Relaxed crystal structures

Th6IrIn2 (I4/m), relaxed in PBE:
{"group": "I4/m", "cell": {"a": 7.666, "c": 17.799}, "sites": [["Th", "8h", 0.3195, 0.1422, 0], ["Th", "16i", 0.1476, 0.3374, 0.1648], ["Ir", "4e", 0, 0, 0.0827], ["In", "4e", 0, 0, 0.2511], ["In", "4e", 0, 0, 0.4191]]}

Th6IrZn2 (I4/m), relaxed in PBE:
{"group": "I4/m", "cell": {"a": 7.403, "c": 17.523}, "sites": [["Th", "8h", 0.3301, 0.1534, 0], ["Th", "16i", 0.1534, 0.3337, 0.1671], ["Ir", "4e", 0, 0, 0.0844], ["Zn", "4e", 0, 0, 0.2519], ["Zn", "4e", 0, 0, 0.4171]]}

Th6IrAl2 (I4/m), relaxed in PBE:
{"group": "I4/m", "cell": {"a": 7.548, "c": 17.198}, "sites": [["Th", "8h", 0.3272, 0.1509, 0], ["Th", "16i", 0.1532, 0.3346, 0.1666], ["Ir", "4e", 0, 0, 0.0869], ["Al", "4e", 0, 0, 0.2519], ["Al", "4e", 0, 0, 0.4188]]}

Ba2IrZn3As4 (C2/m), relaxed in PBE:
{"group": "C2/m", "cell": {"a": 11.952, "b": 11.726, "c": 7.21, "beta": 115.2}, "sites": [["Ba", "2c", 0, 0, 0.5], ["Ba", "2d", 0, 0.5, 0.5], ["Ba", "4f", 0.25, 0.25, 0.5], ["Ir", "4g", 0, 0.1318, 0], ["Zn", "4g", 0, 0.3663, 0], ["Zn", "8j", 0.2495, 0.1229, 0.0044], ["As", "4i", 0.1632, 0, 0.2153], ["As", "4i", 0.6778, 0, 0.2266], ["As", "8j", 0.4305, 0.2533, 0.2362]]}

Y2Mn3IrSi4 (C2/m), relaxed in PBE:
{"group": "C2/m", "cell": {"a": 11.141, "b": 11.175, "c": 5.825, "beta": 118.52}, "sites": [["Y", "2c", 0, 0, 0.5], ["Y", "2d", 0, 0.5, 0.5], ["Y", "4f", 0.25, 0.25, 0.5], ["Ir", "4g", 0, 0.1292, 0], ["Mn", "4g", 0, 0.3795, 0], ["Mn", "8j", 0.252, 0.125, -0.0049], ["Si", "4i", 0.1914, 0, 0.2498], ["Si", "4i", 0.6929, 0, 0.2681], ["Si", "8j", 0.437, 0.2474, 0.2585]]}
